Relaxed structures: P63/mmc K3Sb(0001) on 4H SiC(0001)A

1 cell of K3Sb(0001) on 4 of SiC(0001)A, with [1-210] along [11-20]; the film is strained by +1.9% and +1.9% in the plane and −0.4% along its normal. The learned potential PET-MAD placed the film on the substrate, for up to three pairs of terminations. DFT then relaxed up to 6 Å on each side of the interface, with the rest of the substrate held and the rest of the film rigid, and the same atoms of each slab alone.

The strained slab of P63/mmc K3Sb(0001) alone (15 K and 5 Sb atoms), relaxed in r2SCAN+rVV10:
20
Lattice="6.1479 0 0 -3.074 5.3243 0 0 0 38.4" pbc="T T F"
K 1.523 4.445 6.789
Sb 1.524 0.895 8.503
K 4.598 2.669 8.566
K 1.524 4.444 10.345
K 1.523 0.895 12.102
K 4.597 2.67 13.879
Sb 1.523 4.445 13.879
K 1.523 0.895 15.656
K 1.523 4.445 17.424
Sb 1.523 0.895 19.201
K 4.597 2.67 19.201
K 1.523 4.445 20.979
K 1.523 0.895 22.746
K 4.597 2.67 24.524
Sb 1.523 4.445 24.524
K 1.523 0.895 26.301
K 1.522 4.435 28.059
K 4.601 2.673 29.837
Sb 1.522 0.906 29.901
K 1.525 4.449 31.611

The interface (40 C, 15 K, 5 Sb and 40 Si atoms), relaxed in r2SCAN+rVV10:
100
Lattice="6.1479 0 0 -3.074 5.3243 0 0 0 64" pbc="T T F"
C 1.532 0.915 7.006
C 0.015 3.538 7.017
C 3.045 3.537 7.012
Si 1.531 2.664 7.437
Si -1.545 2.845 7.512
Si -2.903 5.225 7.521
Si -0.171 5.233 7.514
C 3.09 0.01 9.422
C 6.129 0.01 9.423
C 4.609 2.639 9.423
C 1.536 2.662 9.428
Si 0.011 1.781 10.029
Si 3.061 1.78 10.029
Si -1.537 4.435 10.031
Si 1.536 4.423 10.029
C 0 1.775 11.925
C 3.074 1.775 11.925
C -1.537 4.437 11.925
C 1.537 4.437 11.925
Si 0 0 12.548
Si 3.074 0 12.548
Si -1.537 2.662 12.548
Si 1.537 2.662 12.548
C 0 0 14.434
C 3.074 0 14.434
C -1.537 2.662 14.434
C 1.537 2.662 14.434
Si 1.537 0.887 15.065
Si 4.611 0.887 15.065
Si 0 3.549 15.065
Si 3.074 3.549 15.065
C 1.537 0.887 16.956
C 4.611 0.887 16.956
C 0 3.549 16.956
C 3.074 3.549 16.956
Si 0 0 17.58
Si 3.074 0 17.58
Si -1.537 2.662 17.58
Si 1.537 2.662 17.58
C 0 0 19.465
C 3.074 0 19.465
C -1.537 2.662 19.465
C 1.537 2.662 19.465
Si 0 1.775 20.096
Si 3.074 1.775 20.096
Si -1.537 4.437 20.096
Si 1.537 4.437 20.096
C 0 1.775 21.988
C 3.074 1.775 21.988
C -1.537 4.437 21.988
C 1.537 4.437 21.988
Si 0 0 22.611
Si 3.074 0 22.611
Si -1.537 2.662 22.611
Si 1.537 2.662 22.611
C 0 0 24.497
C 3.074 0 24.497
C -1.537 2.662 24.497
C 1.537 2.662 24.497
Si 1.537 0.887 25.127
Si 4.611 0.887 25.127
Si 0 3.549 25.127
Si 3.074 3.549 25.127
C 1.525 0.878 27.03
C 4.623 0.878 27.03
C 0 3.547 26.998
C 3.074 3.561 27.032
Si 1.538 2.658 27.622
Si 4.61 2.658 27.623
Si 0 5.324 27.62
Si 3.074 5.323 27.708
C 3.074 0.021 29.458
C 1.553 2.646 29.458
C 4.595 2.646 29.458
C 3.074 5.322 29.965
Si 3.074 1.778 30.229
Si 0 1.968 30.241
Si -1.365 4.337 30.214
Si 1.365 4.337 30.214
C 0 3.533 31.571
K 3.074 4.809 32.766
K 3.074 1.369 33.53
Sb 0 3.226 33.873
K 3.072 5.222 35.832
K -0.004 3.454 37.437
K 3.07 1.679 39.214
Sb 3.07 5.229 39.214
K -0.004 3.454 40.992
K 3.07 5.229 42.759
K 3.07 1.679 44.536
Sb -0.004 3.454 44.536
K 3.07 5.229 46.314
K -0.004 3.454 48.081
K 3.07 1.679 49.859
Sb 3.07 5.229 49.859
K -0.004 3.454 51.636
K 3.062 5.224 53.394
K 3.075 1.677 55.172
Sb 0.006 3.461 55.236
K 3.074 5.229 56.946

The interface (40 C, 15 K, 5 Sb and 40 Si atoms), relaxed in r2SCAN+rVV10:
100
Lattice="6.1479 0 0 -3.074 5.3243 0 0 0 64" pbc="T T F"
C 0.018 0.01 7.009
C 3.049 0.013 7.014
C 1.536 2.64 7.017
Si 1.532 0.888 7.445
Si 4.608 0.702 7.518
Si 0.149 3.639 7.515
Si 2.921 3.638 7.514
C 1.536 0.887 9.433
C 4.61 0.903 9.427
C -0.016 3.542 9.427
C 3.088 3.54 9.426
Si 0.014 0.008 10.011
Si 3.058 0.009 10.012
Si 1.536 2.645 10.012
Si 4.611 2.661 10.021
C 0 0 11.911
C 3.074 0 11.911
C -1.537 2.662 11.911
C 1.537 2.662 11.911
Si 0 1.775 12.542
Si 3.074 1.775 12.542
Si -1.537 4.437 12.542
Si 1.537 4.437 12.542
C 0 1.775 14.434
C 3.074 1.775 14.434
C -1.537 4.437 14.434
C 1.537 4.437 14.434
Si 0 0 15.057
Si 3.074 0 15.057
Si -1.537 2.662 15.057
Si 1.537 2.662 15.057
C 0 0 16.942
C 3.074 0 16.942
C -1.537 2.662 16.942
C 1.537 2.662 16.942
Si 1.537 0.887 17.573
Si 4.611 0.887 17.573
Si 0 3.549 17.573
Si 3.074 3.549 17.573
C 1.537 0.887 19.465
C 4.611 0.887 19.465
C 0 3.549 19.465
C 3.074 3.549 19.465
Si 0 0 20.088
Si 3.074 0 20.088
Si -1.537 2.662 20.088
Si 1.537 2.662 20.088
C 0 0 21.974
C 3.074 0 21.974
C -1.537 2.662 21.974
C 1.537 2.662 21.974
Si 0 1.775 22.604
Si 3.074 1.775 22.604
Si -1.537 4.437 22.604
Si 1.537 4.437 22.604
C 0 1.775 24.496
C 3.074 1.775 24.496
C -1.537 4.437 24.496
C 1.537 4.437 24.496
Si 0 0 25.119
Si 3.074 0 25.119
Si -1.537 2.662 25.119
Si 1.537 2.662 25.119
C 6.147 0 26.971
C -1.528 2.667 27.024
C 1.527 2.667 27.024
C 0 5.312 27.024
Si 1.523 0.879 27.616
Si 4.624 0.879 27.616
Si 3.074 3.565 27.616
Si -0.001 3.549 27.699
C 1.511 0.871 29.463
C 4.635 0.872 29.463
C 3.073 3.578 29.463
C 0 3.548 29.951
Si 3.073 0.195 30.218
Si 1.707 2.562 30.218
Si 4.441 2.563 30.218
Si 3.073 5.323 30.251
C 3.074 1.773 31.565
K -0.002 3.538 32.745
K 3.069 5.311 33.586
Sb 3.07 1.764 33.886
K -0.019 3.527 35.823
K 3.052 1.753 37.423
Sb -0.022 3.527 39.201
K 3.052 5.302 39.201
K 3.052 1.753 40.978
K -0.022 3.527 42.746
Sb 3.052 1.753 44.523
K 3.052 5.302 44.523
K -0.022 3.527 46.301
K 3.052 1.753 48.068
Sb -0.022 3.527 49.846
K 3.052 5.302 49.846
K 3.052 1.753 51.623
K -0.031 3.523 53.381
Sb 3.061 1.759 55.223
K 3.056 5.3 55.158
K -0.018 3.528 56.933
